Relaxed structures from a DFT study of these cases:
- HfCl4 adsorbed on a full inhibitor layer of benzotriazole (bound by benzotriazole → C6H5N3*; 2.0 per nm²), less one molecule per cell, on bare W(110)
- the reaction [C6H4N3]H* + HfCl4 → [C6H4N3]HfCl3* + HCl at a full inhibitor layer of benzotriazole (bound by benzotriazole → C6H5N3*; 2.0 per nm²) on bare W(110)
- the reaction HfCl4 → HfCl3* + Cl* at a full inhibitor layer of benzotriazole (bound by benzotriazole → C6H5N3*; 2.0 per nm²), less one molecule per cell, on bare W(110)
- the reaction HfCl4 → HfCl3* + Cl* at a full inhibitor layer of benzotriazole (bound by benzotriazole → C6H5N3*; 2.0 per nm²) on bare W(110)
- HfCl4 adsorbed on a full inhibitor layer of benzotriazole (bound by benzotriazole → C6H5N3*; 2.0 per nm²) on bare W(110)

They can include metastable forms and reference structures, such as a clean host or a free molecule. Learned potentials proposed many of the starting structures, and made any amorphous part.

A slab (C18Cl4H15HfN9W84), relaxed in r2SCAN+rVV10 with the first 42 atoms held:
131
Lattice="12.9382 0 0 -5.9863 11.47 0 0 0 25" pbc="T T F"
W 3.862 0.273 6
W 11.586 0.819 6
W 6.373 1.365 6
W 1.159 1.912 6
W 8.883 2.458 6
W 3.669 3.004 6
W -1.545 3.55 6
W 6.179 4.096 6
W 0.965 4.643 6
W 8.69 5.189 6
W 3.476 5.735 6
W -1.738 6.281 6
W 5.986 6.827 6
W 0.772 7.374 6
W 8.497 7.92 6
W 3.283 8.466 6
W -1.931 9.012 6
W 5.793 9.558 6
W 0.579 10.104 6
W -4.635 10.651 6
W 3.09 11.197 6
W 0 0 8.235
W 7.724 0.546 8.235
W 2.51 1.092 8.235
W 10.235 1.639 8.235
W 5.021 2.185 8.235
W -0.193 2.731 8.235
W 7.531 3.277 8.235
W 2.317 3.823 8.235
W 10.042 4.37 8.235
W 4.828 4.916 8.235
W -0.386 5.462 8.235
W 7.338 6.008 8.235
W 2.124 6.554 8.235
W -3.09 7.101 8.235
W 4.635 7.647 8.235
W -0.579 8.193 8.235
W 7.145 8.739 8.235
W 1.931 9.285 8.235
W -3.283 9.832 8.235
W 4.441 10.378 8.235
W -0.772 10.924 8.235
W 3.673 2.99 10.436
W -1.739 6.305 10.444
W 3.851 0.278 10.477
W 11.593 0.803 10.485
W 6.345 1.375 10.458
W 1.168 1.92 10.484
W 8.891 2.445 10.469
W -1.543 3.529 10.478
W 6.173 4.092 10.477
W 0.986 4.646 10.488
W 8.695 5.186 10.476
W 3.492 5.728 10.469
W 5.984 6.833 10.493
W 0.766 7.366 10.493
W 8.518 7.906 10.457
W 3.278 8.472 10.49
W -1.926 9.009 10.478
W 5.761 9.555 10.462
W 0.567 10.086 10.479
W -4.639 10.651 10.453
W 3.117 11.202 10.452
W 7.715 0.482 12.493
W 7.155 8.802 12.498
W 0.042 0.045 12.63
W 2.542 1.118 12.605
W 10.042 4.432 12.611
W 4.838 4.867 12.619
W -0.488 5.366 12.612
W 5.082 2.164 12.74
W -0.193 2.695 12.68
W 7.564 3.26 12.709
W 2.355 3.833 12.688
W 7.324 5.993 12.721
W 2.153 6.548 12.705
W -3.183 7.16 12.735
W -0.593 8.129 12.73
W 1.905 9.302 12.673
W -3.259 9.862 12.731
W 10.275 1.612 12.815
W 4.592 7.664 12.798
W 4.421 10.378 12.811
W -0.806 10.916 12.761
N 9.388 3.039 13.945
N 1.192 7.858 13.913
N 5.32 6.218 14.139
N 1.787 5.186 14.289
N 9.613 0.326 14.434
N 5.263 9.004 14.397
C 7.56 9.994 14.485
C 8.187 0.534 14.641
C 7.354 7.565 14.641
C 6.685 8.843 14.625
C 1.308 10.86 14.564
C 7.553 1.827 14.712
H 0.278 3.148 14.746
N 8.199 3.064 14.697
C 0.433 5.304 14.73
N 6.733 6.296 14.726
H 7.059 10.965 14.741
C -3.943 9.934 14.843
C 5.272 0.808 14.927
C 6.094 1.976 14.883
C -0.316 4.092 14.898
C 8.807 7.418 14.855
N 0.211 7.818 14.869
C -3.34 8.622 14.896
H 1.792 9.919 14.882
C -0.138 10.95 14.865
H 2.438 5.283 15.078
H 10.141 0.391 15.305
C -0.142 6.53 15.251
H 4.72 8.881 15.259
H 4.306 0.914 15.406
H -2.362 8.56 15.351
H 5.787 2.823 15.485
H 9.089 6.597 15.508
H -0.559 10.163 15.481
H -3.542 10.709 15.487
C -1.407 4.044 15.781
H 11.016 3.109 15.951
C -1.165 6.404 16.213
Hf 5.331 5.923 16.359
Cl 3.258 7.281 16.436
Cl 3.785 4.031 16.463
C -1.769 5.189 16.482
H -1.473 7.298 16.739
H -2.562 5.134 17.219
Cl 6.884 4.461 17.432
Cl 6.25 7.731 17.63

A slab (C18H15N9W84), relaxed in r2SCAN+rVV10 with the first 42 atoms held:
126
Lattice="12.9382 0 0 -5.9863 11.47 0 0 0 25" pbc="T T F"
W 3.862 0.273 6
W 11.586 0.819 6
W 6.373 1.365 6
W 1.159 1.912 6
W 8.883 2.458 6
W 3.669 3.004 6
W -1.545 3.55 6
W 6.179 4.096 6
W 0.965 4.643 6
W 8.69 5.189 6
W 3.476 5.735 6
W -1.738 6.281 6
W 5.986 6.827 6
W 0.772 7.374 6
W 8.497 7.92 6
W 3.283 8.466 6
W -1.931 9.012 6
W 5.793 9.558 6
W 0.579 10.104 6
W -4.635 10.651 6
W 3.09 11.197 6
W 0 0 8.235
W 7.724 0.546 8.235
W 2.51 1.092 8.235
W 10.235 1.639 8.235
W 5.021 2.185 8.235
W -0.193 2.731 8.235
W 7.531 3.277 8.235
W 2.317 3.823 8.235
W 10.042 4.37 8.235
W 4.828 4.916 8.235
W -0.386 5.462 8.235
W 7.338 6.008 8.235
W 2.124 6.554 8.235
W -3.09 7.101 8.235
W 4.635 7.647 8.235
W -0.579 8.193 8.235
W 7.145 8.739 8.235
W 1.931 9.285 8.235
W -3.283 9.832 8.235
W 4.441 10.378 8.235
W -0.772 10.924 8.235
W 3.67 2.988 10.437
W -1.738 6.307 10.446
W 3.851 0.276 10.482
W 11.593 0.803 10.491
W 6.345 1.375 10.457
W 1.166 1.919 10.487
W 8.893 2.445 10.469
W -1.541 3.53 10.482
W 6.174 4.095 10.473
W 0.982 4.644 10.488
W 8.702 5.187 10.467
W 3.486 5.725 10.464
W 5.98 6.838 10.469
W 0.762 7.366 10.494
W 8.523 7.906 10.458
W 3.271 8.474 10.487
W -1.924 9.007 10.487
W 5.762 9.555 10.461
W 0.565 10.088 10.482
W -4.638 10.651 10.456
W 3.115 11.202 10.457
W 7.708 0.484 12.503
W 7.156 8.809 12.496
W 0.039 0.035 12.642
W 2.533 1.116 12.602
W 10.039 4.439 12.613
W 4.821 4.843 12.612
W -0.477 5.362 12.62
W 5.084 2.164 12.749
W -0.194 2.69 12.692
W 7.564 3.268 12.695
W 2.347 3.833 12.69
W 7.301 6.017 12.701
W 2.15 6.546 12.71
W -3.173 7.153 12.742
W -0.587 8.126 12.735
W 1.907 9.302 12.675
W 10.265 1.614 12.817
W 4.614 7.638 12.781
W -3.27 9.854 12.75
W 4.419 10.369 12.815
W -0.812 10.915 12.762
N 9.373 3.049 13.944
N 1.212 7.863 13.934
N 5.488 6.226 13.964
N 1.852 5.19 14.34
N 9.593 0.338 14.44
N 5.252 8.957 14.406
C 7.557 9.941 14.501
C 6.677 8.781 14.637
C 1.284 10.875 14.57
C 8.164 0.548 14.651
C 7.529 1.845 14.711
N 8.182 3.08 14.702
H 0.315 3.153 14.709
C 0.477 5.311 14.729
N 6.692 6.238 14.703
C 7.325 7.488 14.703
C -0.293 4.098 14.846
H 7.063 10.913 14.76
C 5.249 0.823 14.939
C 6.067 1.997 14.896
C 8.789 7.358 14.887
N 0.248 7.817 14.909
C -3.356 8.553 14.928
C -3.945 9.873 14.861
H 1.765 9.933 14.879
C -0.162 10.965 14.872
H 2.496 5.33 15.116
H 10.128 0.434 15.303
C -0.103 6.528 15.279
H 4.712 8.851 15.264
H 4.273 0.913 15.401
H -2.37 8.488 15.368
H 5.77 2.866 15.472
H 9.103 6.504 15.478
H -0.585 10.174 15.483
H -3.539 10.647 15.503
C -1.369 4.033 15.758
H 11.045 3.098 15.898
C -1.116 6.384 16.244
C -1.714 5.158 16.492
H -1.44 7.272 16.771
H -2.502 5.088 17.233

A slab (C18Cl4H15HfN9W84), relaxed in r2SCAN+rVV10 with the first 42 atoms held:
131
Lattice="12.9382 0 0 -5.9863 11.47 0 0 0 25" pbc="T T F"
W 3.862 0.273 6
W 11.586 0.819 6
W 6.373 1.365 6
W 1.159 1.912 6
W 8.883 2.458 6
W 3.669 3.004 6
W -1.545 3.55 6
W 6.179 4.096 6
W 0.965 4.643 6
W 8.69 5.189 6
W 3.476 5.735 6
W -1.738 6.281 6
W 5.986 6.827 6
W 0.772 7.374 6
W 8.497 7.92 6
W 3.283 8.466 6
W -1.931 9.012 6
W 5.793 9.558 6
W 0.579 10.104 6
W -4.635 10.651 6
W 3.09 11.197 6
W 0 0 8.235
W 7.724 0.546 8.235
W 2.51 1.092 8.235
W 10.235 1.639 8.235
W 5.021 2.185 8.235
W -0.193 2.731 8.235
W 7.531 3.277 8.235
W 2.317 3.823 8.235
W 10.042 4.37 8.235
W 4.828 4.916 8.235
W -0.386 5.462 8.235
W 7.338 6.008 8.235
W 2.124 6.554 8.235
W -3.09 7.101 8.235
W 4.635 7.647 8.235
W -0.579 8.193 8.235
W 7.145 8.739 8.235
W 1.931 9.285 8.235
W -3.283 9.832 8.235
W 4.441 10.378 8.235
W -0.772 10.924 8.235
W -1.739 6.301 10.437
W 3.854 0.283 10.502
W 11.593 0.798 10.471
W 6.35 1.375 10.468
W 1.17 1.926 10.486
W 8.888 2.445 10.472
W 3.677 2.993 10.461
W -1.543 3.529 10.467
W 6.177 4.086 10.494
W 0.977 4.656 10.471
W 8.697 5.175 10.463
W 3.489 5.727 10.468
W 5.99 6.821 10.507
W 0.765 7.367 10.482
W 8.522 7.906 10.459
W 3.276 8.473 10.49
W -1.922 9.014 10.464
W 5.765 9.551 10.456
W 0.57 10.095 10.483
W -4.635 10.648 10.456
W 3.114 11.205 10.452
W 7.726 0.479 12.514
W 7.119 8.788 12.504
W 0.04 0.042 12.629
W 2.482 1.078 12.629
W -0.219 2.689 12.645
W 10.046 4.423 12.605
W 4.838 4.927 12.622
W -0.477 5.356 12.598
W 7.569 3.266 12.713
W 2.332 3.882 12.7
W 2.129 6.557 12.71
W -3.154 7.156 12.675
W -0.578 8.14 12.708
W 1.899 9.316 12.666
W 10.28 1.626 12.799
W 7.412 6.026 12.761
W 4.566 7.669 12.764
W -3.261 9.846 12.761
W 4.434 10.385 12.785
W -0.817 10.892 12.754
W 5.116 2.16 12.852
N 9.387 3.044 13.948
N 1.181 7.872 13.917
N 1.786 5.246 14.329
N 5.046 6.194 14.272
N 9.71 0.346 14.427
N 5.179 9.019 14.396
C 7.519 9.932 14.506
Cl 3.06 2.415 14.6
C 7.175 7.503 14.625
C 6.591 8.822 14.639
C 1.484 10.795 14.566
C 8.29 0.517 14.66
C 7.603 1.779 14.733
N 8.201 3.041 14.719
C 0.42 5.327 14.749
N 6.51 6.248 14.744
C 8.62 7.256 14.735
C -3.429 8.434 14.727
H 0.242 3.158 14.771
C -3.978 9.791 14.833
H 7.076 10.925 14.768
C 6.132 1.856 14.909
C -0.313 4.11 14.943
N 0.21 7.828 14.883
H 2.031 9.89 14.88
C 0.05 10.816 14.872
C 5.401 0.608 14.972
H 2.419 5.351 15.122
H 4.618 9.001 15.25
H 10.263 0.433 15.279
C -0.158 6.552 15.263
H -2.495 8.295 15.255
H 4.432 0.617 15.449
H 8.888 6.458 15.423
H -0.361 9.962 15.395
H 5.814 2.644 15.583
H -3.56 10.451 15.587
C -1.413 4.067 15.813
H 11.014 3.131 15.985
C -1.189 6.436 16.218
Hf 5.101 6.128 16.357
C -1.794 5.222 16.488
H -1.502 7.336 16.733
Cl 3.182 7.463 16.714
Cl 4.542 4.053 17.246
H -2.59 5.173 17.222
Cl 6.636 7.169 17.808

A slab (C18Cl4H15HfN9W84), relaxed in r2SCAN+rVV10 with the first 42 atoms held:
131
Lattice="12.9382 0 0 -5.9863 11.47 0 0 0 25" pbc="T T F"
W 3.862 0.273 6
W 11.586 0.819 6
W 6.373 1.365 6
W 1.159 1.912 6
W 8.883 2.458 6
W 3.669 3.004 6
W -1.545 3.55 6
W 6.179 4.096 6
W 0.965 4.643 6
W 8.69 5.189 6
W 3.476 5.735 6
W -1.738 6.281 6
W 5.986 6.827 6
W 0.772 7.374 6
W 8.497 7.92 6
W 3.283 8.466 6
W -1.931 9.012 6
W 5.793 9.558 6
W 0.579 10.104 6
W -4.635 10.651 6
W 3.09 11.197 6
W 0 0 8.235
W 7.724 0.546 8.235
W 2.51 1.092 8.235
W 10.235 1.639 8.235
W 5.021 2.185 8.235
W -0.193 2.731 8.235
W 7.531 3.277 8.235
W 2.317 3.823 8.235
W 10.042 4.37 8.235
W 4.828 4.916 8.235
W -0.386 5.462 8.235
W 7.338 6.008 8.235
W 2.124 6.554 8.235
W -3.09 7.101 8.235
W 4.635 7.647 8.235
W -0.579 8.193 8.235
W 7.145 8.739 8.235
W 1.931 9.285 8.235
W -3.283 9.832 8.235
W 4.441 10.378 8.235
W -0.772 10.924 8.235
W 3.67 2.974 10.448
W -1.739 6.312 10.439
W 3.843 0.282 10.519
W 11.592 0.802 10.477
W 6.341 1.376 10.469
W 1.165 1.917 10.485
W 8.888 2.441 10.468
W -1.548 3.531 10.468
W 6.172 4.091 10.477
W 0.969 4.66 10.45
W 8.701 5.183 10.46
W 3.486 5.73 10.46
W 5.98 6.831 10.467
W 0.768 7.37 10.494
W 8.522 7.908 10.454
W 3.272 8.468 10.49
W -1.926 9.015 10.483
W 5.766 9.55 10.457
W 0.566 10.087 10.486
W -4.626 10.67 10.471
W 3.116 11.198 10.455
W 7.72 0.465 12.504
W 7.172 8.808 12.485
W 0.033 0.047 12.627
W -0.228 2.696 12.649
W 2.293 3.862 12.611
W 10.039 4.435 12.612
W 4.812 4.835 12.624
W -0.48 5.375 12.583
W 7.573 3.265 12.705
W 7.306 5.999 12.695
W -3.166 7.146 12.721
W -0.588 8.144 12.737
W 1.921 9.297 12.682
W 2.492 1.178 12.782
W 10.272 1.605 12.798
W 5.096 2.149 12.793
W 2.154 6.536 12.751
W 4.622 7.633 12.775
W -3.273 9.859 12.768
W 4.443 10.357 12.81
W -0.8 10.893 12.762
N 9.379 3.026 13.925
N 5.508 6.23 13.939
N 1.185 7.855 13.934
N 9.678 0.323 14.433
N 1.755 5.178 14.353
N 5.294 8.955 14.385
C 7.62 9.909 14.511
C 8.254 0.512 14.647
C 6.716 8.765 14.623
C 1.411 10.814 14.555
C 7.588 1.788 14.719
N 8.204 3.039 14.706
H 0.098 3.166 14.683
C 0.38 5.326 14.696
N 6.697 6.227 14.683
C 7.342 7.465 14.693
C -0.447 4.149 14.787
H 7.147 10.885 14.777
C 6.128 1.895 14.918
C 8.798 7.3 14.873
N 0.225 7.83 14.907
C -3.322 8.469 14.906
C -3.886 9.801 14.871
H 1.934 9.889 14.86
C -0.025 10.87 14.879
C 5.364 0.689 15
H 4.746 8.826 15.239
H 10.218 0.417 15.293
C -0.152 6.552 15.279
H -2.338 8.383 15.343
Cl 2.201 1.442 15.426
Hf 2.918 3.805 15.405
H 9.097 6.427 15.441
H -0.441 10.038 15.433
H 4.404 0.732 15.487
H 5.85 2.727 15.554
H -3.466 10.531 15.55
C -1.524 4.114 15.709
H 10.876 3.19 15.859
C -1.14 6.426 16.266
Cl 4.823 4.662 16.536
C -1.797 5.224 16.487
H 3.835 6.689 16.796
H -1.392 7.307 16.843
Cl 3.217 7.832 16.874
H -2.556 5.161 17.258
Cl 1.59 4.121 17.35

A slab (C18Cl3H14HfN9W84), relaxed in r2SCAN+rVV10 with the first 42 atoms held:
129
Lattice="12.9382 0 0 -5.9863 11.47 0 0 0 25" pbc="T T F"
W 3.862 0.273 6
W 11.586 0.819 6
W 6.373 1.365 6
W 1.159 1.912 6
W 8.883 2.458 6
W 3.669 3.004 6
W -1.545 3.55 6
W 6.179 4.096 6
W 0.965 4.643 6
W 8.69 5.189 6
W 3.476 5.735 6
W -1.738 6.281 6
W 5.986 6.827 6
W 0.772 7.374 6
W 8.497 7.92 6
W 3.283 8.466 6
W -1.931 9.012 6
W 5.793 9.558 6
W 0.579 10.104 6
W -4.635 10.651 6
W 3.09 11.197 6
W 0 0 8.235
W 7.724 0.546 8.235
W 2.51 1.092 8.235
W 10.235 1.639 8.235
W 5.021 2.185 8.235
W -0.193 2.731 8.235
W 7.531 3.277 8.235
W 2.317 3.823 8.235
W 10.042 4.37 8.235
W 4.828 4.916 8.235
W -0.386 5.462 8.235
W 7.338 6.008 8.235
W 2.124 6.554 8.235
W -3.09 7.101 8.235
W 4.635 7.647 8.235
W -0.579 8.193 8.235
W 7.145 8.739 8.235
W 1.931 9.285 8.235
W -3.283 9.832 8.235
W 4.441 10.378 8.235
W -0.772 10.924 8.235
W 3.669 2.974 10.449
W -1.739 6.313 10.439
W 3.842 0.281 10.518
W 11.592 0.801 10.477
W 6.342 1.376 10.468
W 1.165 1.918 10.486
W 8.888 2.441 10.468
W -1.548 3.531 10.468
W 6.172 4.092 10.477
W 0.97 4.66 10.452
W 8.701 5.183 10.46
W 3.487 5.729 10.462
W 5.979 6.831 10.467
W 0.768 7.37 10.494
W 8.522 7.908 10.453
W 3.272 8.468 10.491
W -1.926 9.015 10.483
W 5.766 9.55 10.457
W 0.565 10.086 10.486
W -4.627 10.67 10.471
W 3.116 11.198 10.454
W 7.721 0.466 12.502
W 7.168 8.807 12.484
W 0.031 0.045 12.628
W -0.228 2.695 12.649
W 2.295 3.863 12.619
W 10.04 4.435 12.611
W 4.81 4.834 12.626
W -0.481 5.376 12.581
W 7.572 3.264 12.704
W 7.308 6.001 12.694
W -3.166 7.148 12.721
W -0.588 8.144 12.739
W 1.919 9.297 12.681
W 2.491 1.175 12.777
W 10.273 1.604 12.796
W 5.097 2.147 12.786
W 2.154 6.537 12.753
W 4.62 7.632 12.778
W -3.274 9.859 12.768
W 4.442 10.356 12.811
W -0.8 10.893 12.762
N 9.381 3.026 13.923
N 5.51 6.228 13.938
N 1.186 7.856 13.938
N 9.676 0.323 14.432
N 1.746 5.185 14.352
N 5.284 8.949 14.399
C 7.611 9.91 14.509
C 8.253 0.514 14.646
C 6.71 8.762 14.624
C 1.406 10.819 14.554
C 7.59 1.791 14.717
N 8.207 3.041 14.704
H 0.095 3.167 14.68
C 0.369 5.328 14.693
N 6.697 6.225 14.683
C 7.34 7.464 14.693
C -0.455 4.148 14.781
H 7.137 10.885 14.776
C 6.131 1.901 14.911
C 8.796 7.303 14.871
N 0.222 7.83 14.911
C -3.326 8.475 14.901
C -3.893 9.806 14.869
H 1.925 9.893 14.859
C -0.031 10.877 14.875
C 5.361 0.7 14.99
H 10.218 0.426 15.289
C -0.164 6.552 15.276
H -2.342 8.391 15.339
H 4.75 8.838 15.261
Cl 2.206 1.462 15.439
H 9.097 6.432 15.441
H -0.448 10.05 15.438
H 4.401 0.748 15.477
H 5.847 2.741 15.532
Hf 2.894 3.838 15.457
H -3.477 10.536 15.55
C -1.534 4.112 15.701
H 10.869 3.187 15.852
C -1.157 6.426 16.258
Cl 4.815 4.632 16.533
C -1.813 5.222 16.476
H -1.414 7.306 16.833
H -2.574 5.158 17.244
Cl 1.546 4.143 17.382

A slab (C12Cl4H10HfN6W84), relaxed in r2SCAN+rVV10 with the first 42 atoms held:
117
Lattice="12.9382 0 0 -5.9863 11.47 0 0 0 22.5" pbc="T T F"
W 3.862 0.273 6
W 11.586 0.819 6
W 6.373 1.365 6
W 1.159 1.912 6
W 8.883 2.458 6
W 3.669 3.004 6
W -1.545 3.55 6
W 6.179 4.096 6
W 0.965 4.643 6
W 8.69 5.189 6
W 3.476 5.735 6
W -1.738 6.281 6
W 5.986 6.827 6
W 0.772 7.374 6
W 8.497 7.92 6
W 3.283 8.466 6
W -1.931 9.012 6
W 5.793 9.558 6
W 0.579 10.104 6
W -4.635 10.651 6
W 3.09 11.197 6
W 0 0 8.235
W 7.724 0.546 8.235
W 2.51 1.092 8.235
W 10.235 1.639 8.235
W 5.021 2.185 8.235
W -0.193 2.731 8.235
W 7.531 3.277 8.235
W 2.317 3.823 8.235
W 10.042 4.37 8.235
W 4.828 4.916 8.235
W -0.386 5.462 8.235
W 7.338 6.008 8.235
W 2.124 6.554 8.235
W -3.09 7.101 8.235
W 4.635 7.647 8.235
W -0.579 8.193 8.235
W 7.145 8.739 8.235
W 1.931 9.285 8.235
W -3.283 9.832 8.235
W 4.441 10.378 8.235
W -0.772 10.924 8.235
W -1.744 6.289 10.428
W 3.85 0.276 10.475
W 11.597 0.808 10.488
W 6.347 1.386 10.456
W 1.166 1.93 10.486
W 8.902 2.45 10.475
W 3.663 3.002 10.453
W -1.542 3.536 10.494
W 6.168 4.102 10.473
W 0.976 4.64 10.48
W 8.702 5.184 10.479
W 3.46 5.741 10.511
W 5.965 6.832 10.478
W 0.768 7.376 10.47
W 8.519 7.902 10.46
W 3.274 8.476 10.488
W -1.922 9.007 10.483
W 5.761 9.55 10.464
W 0.576 10.107 10.453
W -4.635 10.653 10.455
W 3.123 11.205 10.457
W 7.71 0.49 12.493
W 7.166 8.794 12.495
W 0.049 0.033 12.612
W 2.542 1.083 12.594
W 4.82 4.848 12.64
W -0.434 5.496 12.596
W -0.617 8.191 12.614
W 1.88 9.259 12.607
W 5.103 2.153 12.712
W -0.186 2.742 12.735
W 7.575 3.266 12.707
W 2.373 3.806 12.732
W 10.07 4.445 12.656
W 7.304 6.02 12.707
W 10.261 1.623 12.803
W 2.061 6.577 12.764
W -3.137 7.112 12.757
W 4.601 7.658 12.796
W -3.272 9.848 12.772
W 4.442 10.376 12.814
W -0.786 10.904 12.758
N 9.372 3.043 13.962
N 5.494 6.245 13.957
N 9.588 0.315 14.415
N 5.268 8.973 14.414
C 7.595 9.933 14.501
C 1.276 10.83 14.507
C 8.161 0.508 14.633
C 6.695 8.782 14.633
C 7.53 1.808 14.706
N 8.177 3.047 14.709
N 6.689 6.242 14.707
C 7.329 7.486 14.712
H 1.751 9.857 14.772
H 7.116 10.907 14.764
C 5.248 0.783 14.912
C 6.066 1.961 14.878
C 8.79 7.339 14.889
C -3.332 8.516 14.94
C -3.908 9.847 14.876
C -0.161 10.918 14.865
Hf 0.543 4.885 15.076
Cl 2.673 3.57 15.227
H 10.122 0.431 15.277
Cl -0.432 2.579 15.291
Cl 2.172 6.809 15.301
H 4.735 8.861 15.277
H 4.277 0.875 15.384
H -2.365 8.417 15.419
H 5.765 2.82 15.47
H 9.101 6.473 15.467
H -0.567 10.162 15.529
H -3.506 10.611 15.533
Cl -0.958 5.864 16.629

A slab (C12H10N6W84), relaxed in r2SCAN+rVV10 with the first 42 atoms held:
112
Lattice="12.9382 0 0 -5.9863 11.47 0 0 0 22.5" pbc="T T F"
W 3.862 0.273 6
W 11.586 0.819 6
W 6.373 1.365 6
W 1.159 1.912 6
W 8.883 2.458 6
W 3.669 3.004 6
W -1.545 3.55 6
W 6.179 4.096 6
W 0.965 4.643 6
W 8.69 5.189 6
W 3.476 5.735 6
W -1.738 6.281 6
W 5.986 6.827 6
W 0.772 7.374 6
W 8.497 7.92 6
W 3.283 8.466 6
W -1.931 9.012 6
W 5.793 9.558 6
W 0.579 10.104 6
W -4.635 10.651 6
W 3.09 11.197 6
W 0 0 8.235
W 7.724 0.546 8.235
W 2.51 1.092 8.235
W 10.235 1.639 8.235
W 5.021 2.185 8.235
W -0.193 2.731 8.235
W 7.531 3.277 8.235
W 2.317 3.823 8.235
W 10.042 4.37 8.235
W 4.828 4.916 8.235
W -0.386 5.462 8.235
W 7.338 6.008 8.235
W 2.124 6.554 8.235
W -3.09 7.101 8.235
W 4.635 7.647 8.235
W -0.579 8.193 8.235
W 7.145 8.739 8.235
W 1.931 9.285 8.235
W -3.283 9.832 8.235
W 4.441 10.378 8.235
W -0.772 10.924 8.235
W 3.851 0.282 10.484
W 11.593 0.797 10.48
W 6.344 1.387 10.463
W 1.155 1.913 10.481
W 8.895 2.45 10.475
W 3.66 3.001 10.453
W -1.54 3.534 10.494
W 6.16 4.103 10.487
W 0.966 4.643 10.463
W 8.71 5.183 10.488
W 3.472 5.751 10.494
W -1.729 6.284 10.453
W 5.975 6.836 10.475
W 0.776 7.372 10.481
W 8.526 7.899 10.463
W 3.276 8.488 10.48
W -1.92 9.004 10.484
W 5.763 9.551 10.462
W 0.576 10.111 10.457
W -4.631 10.645 10.457
W 3.12 11.205 10.462
W 7.712 0.485 12.492
W 7.157 8.801 12.492
W 0.041 0.049 12.636
W 2.541 1.112 12.613
W -0.164 2.74 12.63
W 2.349 3.823 12.632
W -0.418 5.463 12.632
W 2.095 6.545 12.63
W -0.609 8.174 12.613
W 1.89 9.236 12.636
W 7.575 3.278 12.709
W 10.081 4.444 12.658
W 4.788 4.842 12.658
W 7.294 6.008 12.709
W 10.292 1.627 12.823
W 5.085 2.164 12.775
W -3.154 7.122 12.776
W 4.577 7.658 12.822
W -3.263 9.855 12.765
W 4.441 10.377 12.806
W -0.792 10.9 12.765
N 9.379 3.039 13.965
N 5.49 6.246 13.965
N 9.607 0.308 14.416
N 5.261 8.977 14.416
C 7.582 9.941 14.496
C 1.299 10.816 14.499
C 8.18 0.498 14.631
C 6.688 8.788 14.631
C 7.541 1.793 14.709
N 8.181 3.037 14.708
N 6.689 6.249 14.707
C 7.327 7.494 14.708
H 1.784 9.842 14.762
H 7.097 10.915 14.759
C 5.27 0.749 14.942
C 6.079 1.935 14.895
C 8.79 7.352 14.895
C -3.34 8.539 14.942
C -3.922 9.865 14.869
C -0.135 10.892 14.87
H 10.139 0.394 15.282
H 4.73 8.892 15.282
H 4.3 0.831 15.418
H -2.371 8.458 15.418
H 5.78 2.789 15.495
H 9.088 6.499 15.496
H -0.535 10.122 15.521
H -3.524 10.636 15.52

A slab (C12Cl4H10HfN6W84), relaxed in r2SCAN+rVV10 with the first 42 atoms held:
117
Lattice="12.9382 0 0 -5.9863 11.47 0 0 0 22.5" pbc="T T F"
W 3.862 0.273 6
W 11.586 0.819 6
W 6.373 1.365 6
W 1.159 1.912 6
W 8.883 2.458 6
W 3.669 3.004 6
W -1.545 3.55 6
W 6.179 4.096 6
W 0.965 4.643 6
W 8.69 5.189 6
W 3.476 5.735 6
W -1.738 6.281 6
W 5.986 6.827 6
W 0.772 7.374 6
W 8.497 7.92 6
W 3.283 8.466 6
W -1.931 9.012 6
W 5.793 9.558 6
W 0.579 10.104 6
W -4.635 10.651 6
W 3.09 11.197 6
W 0 0 8.235
W 7.724 0.546 8.235
W 2.51 1.092 8.235
W 10.235 1.639 8.235
W 5.021 2.185 8.235
W -0.193 2.731 8.235
W 7.531 3.277 8.235
W 2.317 3.823 8.235
W 10.042 4.37 8.235
W 4.828 4.916 8.235
W -0.386 5.462 8.235
W 7.338 6.008 8.235
W 2.124 6.554 8.235
W -3.09 7.101 8.235
W 4.635 7.647 8.235
W -0.579 8.193 8.235
W 7.145 8.739 8.235
W 1.931 9.285 8.235
W -3.283 9.832 8.235
W 4.441 10.378 8.235
W -0.772 10.924 8.235
W -1.746 6.298 10.424
W 3.852 0.29 10.498
W 11.597 0.808 10.478
W 6.349 1.384 10.466
W 1.156 1.92 10.484
W 8.896 2.45 10.478
W 3.663 3 10.464
W -1.544 3.538 10.494
W 6.163 4.089 10.491
W 0.972 4.647 10.455
W 8.702 5.179 10.482
W 3.466 5.757 10.489
W 5.969 6.828 10.479
W 0.772 7.378 10.48
W 8.522 7.899 10.459
W 3.276 8.478 10.481
W -1.914 9.008 10.482
W 5.765 9.547 10.459
W 0.576 10.111 10.46
W -4.627 10.651 10.452
W 3.122 11.204 10.463
W 7.726 0.483 12.505
W 7.17 8.793 12.489
W 0.051 0.038 12.617
W 2.502 1.078 12.635
W 2.365 3.847 12.608
W 4.826 4.883 12.631
W -0.453 5.504 12.578
W -0.608 8.197 12.645
W 1.906 9.239 12.613
W -0.195 2.727 12.715
W 7.572 3.256 12.727
W 10.061 4.444 12.665
W 7.316 6.016 12.713
W 2.11 6.562 12.742
W -0.791 10.889 12.74
W 10.288 1.628 12.795
W -3.138 7.118 12.755
W 4.602 7.661 12.807
W -3.263 9.867 12.769
W 4.472 10.381 12.792
W 5.1 2.152 12.872
N 9.383 3.029 13.97
N 5.494 6.252 13.975
N 9.706 0.307 14.408
N 5.276 8.977 14.407
C 7.598 9.934 14.497
C 1.467 10.726 14.478
C 8.283 0.449 14.642
Cl 3.095 2.52 14.605
C 6.701 8.785 14.63
C 7.599 1.716 14.723
N 8.189 2.986 14.723
N 6.696 6.247 14.709
C 7.336 7.49 14.71
H 2.008 9.775 14.724
H 7.118 10.912 14.751
C 5.389 0.536 14.944
C 6.126 1.793 14.903
C 8.795 7.345 14.889
C -3.33 8.524 14.939
C -3.908 9.852 14.874
C 0.041 10.73 14.851
Hf 0.275 5.054 15.084
H 10.251 0.417 15.262
H 4.741 8.892 15.271
H 4.426 0.549 15.437
Cl -0.158 2.689 15.381
Cl 2.312 6.332 15.395
H -2.362 8.428 15.416
H 9.106 6.484 15.472
H -0.334 9.913 15.459
H -3.508 10.619 15.527
H 5.818 2.571 15.598
Cl -1.171 6.119 16.606
